Relaxed structures: P63/mmc Ti3Al(0001) on P42/mnm MoO2(101)

2 cells of Ti3Al(0001) on 2 of MoO2(101), with [11-20] along [10-1]; the film is strained by −1.2% and −2.3% in the plane and +1.0% along its normal. The learned potential PET-MAD placed the film on the substrate, for up to three pairs of terminations. DFT then relaxed up to 6 Å on each side of the interface, with the rest of the substrate held and the rest of the film rigid, and the same atoms of each slab alone.

The interface (10 Al, 20 Mo, 40 O and 30 Ti atoms), relaxed in r2SCAN+rVV10:
100
Lattice="0 5.6079 0 -9.8239 0 0 0 0 35.84" pbc="T T F"
O -8.702 1.42 7.016
O -3.791 1.42 7.016
O -8.486 4.228 7.018
O -3.574 4.228 7.018
Mo -7.523 2.648 7.755
Mo -2.611 2.648 7.755
Mo -9.663 5.453 7.755
Mo -4.751 5.453 7.755
O -6.268 1.129 8.215
O -1.356 1.129 8.215
O -6.011 3.932 8.214
O -1.099 3.932 8.214
O -8.743 0.258 9.368
O -3.831 0.258 9.368
O -8.448 3.062 9.365
O -3.536 3.062 9.365
Mo -7.304 1.494 9.928
Mo -2.392 1.494 9.928
Mo -4.974 4.297 9.925
Mo -0.062 4.297 9.925
O -5.9 2.633 10.685
O -0.988 2.633 10.685
O -6.377 5.438 10.687
O -1.465 5.438 10.687
O -8.349 1.468 11.715
O -3.437 1.468 11.715
O -8.839 4.268 11.716
O -3.927 4.268 11.716
Mo -4.912 2.611 12.46
Mo 0 2.611 12.46
Mo -7.368 5.415 12.46
Mo -2.456 5.415 12.46
O -1.107 1.063 13.002
O -1.35 3.867 13.005
O -6 1.057 13.084
O -6.281 3.861 13.085
O -8.488 0.193 14.074
O -3.549 0.204 14.091
O -8.73 3.01 14.092
O -3.791 2.995 14.072
Mo -0.081 1.482 14.617
Mo -2.375 4.287 14.62
Mo -4.916 1.469 14.697
Mo -7.363 4.275 14.7
O -1.434 2.628 15.445
O -1.022 5.431 15.432
O -6.289 2.687 15.528
O -5.988 5.494 15.52
O -8.875 1.454 16.307
O -3.415 4.244 16.308
O -3.873 1.384 16.569
O -8.398 4.194 16.567
Mo -7.413 2.217 17.224
Mo -4.865 5.026 17.228
Mo -2.564 2.764 17.293
Mo -9.7 5.578 17.302
O -5.827 1.038 18.133
O -1.681 1.018 18.068
O -6.454 3.849 18.132
O -0.745 3.828 18.085
Ti -3.735 1.069 18.721
Ti -8.532 3.861 18.719
Al -8.596 1.002 19.539
Ti -1.158 2.402 19.457
Al -3.69 3.873 19.538
Ti -1.246 5.252 19.477
Ti -6.061 2.47 19.557
Ti -6.131 5.236 19.575
Ti -7.737 2.414 21.746
Ti -7.748 5.24 21.749
Ti -2.828 5.244 21.742
Al -5.272 1.032 21.797
Ti -0.344 1.043 21.829
Ti -2.815 2.463 21.763
Ti -5.238 3.826 21.845
Al -0.369 3.848 21.759
Al -8.543 1.035 24.097
Ti -3.674 1.035 24.096
Ti -6.082 2.42 24.098
Ti -1.161 2.464 24.097
Ti -8.586 3.839 24.096
Al -3.631 3.838 24.097
Ti -1.169 5.224 24.098
Ti -6.073 5.268 24.097
Al -5.265 1.037 26.401
Ti -0.313 1.035 26.45
Ti -5.225 3.839 26.45
Al -0.353 3.841 26.401
Ti -7.725 2.423 26.453
Ti -2.811 2.454 26.453
Ti -2.813 5.227 26.453
Ti -7.723 5.258 26.453
Ti -3.731 1.034 28.708
Ti -6.047 2.363 28.705
Ti -1.137 2.506 28.706
Ti -8.643 3.838 28.708
Ti -1.135 5.167 28.705
Ti -6.048 5.31 28.706
Al -8.545 1.034 28.81
Al -3.633 3.837 28.81

The strained slab of P63/mmc Ti3Al(0001) alone (10 Al and 30 Ti atoms), relaxed in r2SCAN+rVV10:
40
Lattice="0 5.6079 0 -9.8239 0 0 0 0 23.04" pbc="T T F"
Al -8.544 1.037 6.815
Al -3.631 3.841 6.814
Ti -3.703 1.037 6.925
Ti -6.067 2.411 6.914
Ti -1.155 2.467 6.914
Ti -8.614 3.842 6.925
Ti -1.155 5.215 6.915
Ti -6.067 5.27 6.915
Al -5.276 1.038 9.204
Ti -0.309 1.037 9.158
Ti -7.739 2.42 9.165
Ti -2.825 2.457 9.165
Ti -5.221 3.841 9.158
Al -0.364 3.842 9.204
Ti -2.827 5.223 9.165
Ti -7.737 5.261 9.165
Al -8.551 1.034 11.52
Ti -3.682 1.035 11.518
Ti -6.09 2.42 11.52
Ti -1.169 2.464 11.52
Ti -8.594 3.838 11.518
Al -3.639 3.838 11.52
Ti -1.178 5.224 11.52
Ti -6.081 5.268 11.52
Al -5.273 1.036 13.824
Al -0.361 3.84 13.824
Ti -0.321 1.035 13.872
Ti -7.733 2.422 13.875
Ti -2.819 2.454 13.875
Ti -5.233 3.839 13.872
Ti -2.821 5.226 13.875
Ti -7.731 5.258 13.875
Ti -3.739 1.034 16.131
Ti -6.055 2.363 16.127
Ti -1.145 2.506 16.128
Ti -8.651 3.838 16.131
Ti -1.143 5.167 16.127
Ti -6.057 5.31 16.128
Al -8.553 1.033 16.233
Al -3.641 3.837 16.233
